Relaxed surfaces of AgLaTe2 (P2/m)

Miller indices refer to the conventional cell with roughly a = 7.4 Å, b = 4.7 Å, c = 8.0 Å, beta = 91.2°. A slab's termination, or an adsorbate's site, needn't be the most stable one. Unless it was free, the lattice is the bulk crystal's, which may come from another functional.

A (100) slab (4 Ag, 4 La and 8 Te atoms), relaxed in r2SCAN+rVV10:
16
Lattice="4.6248 0 0 0 7.9835 0 0 0 28.1069" pbc="T T F"
Ag 0 2.708 8.289
Te 2.312 1.26 8.536
Te 0 5.408 8.586
La 2.312 4.078 10.432
La 0 7.954 10.44
Te 0 2.639 12.2
Te 2.312 6.733 12.307
Ag 0 5.312 13.085
Ag 0 2.895 15.022
Te 2.312 1.474 15.8
Te 0 5.569 15.907
La 0 0.254 17.667
La 2.312 4.129 17.675
Te 0 2.8 19.521
Te 2.312 6.948 19.571
Ag 0 5.499 19.818
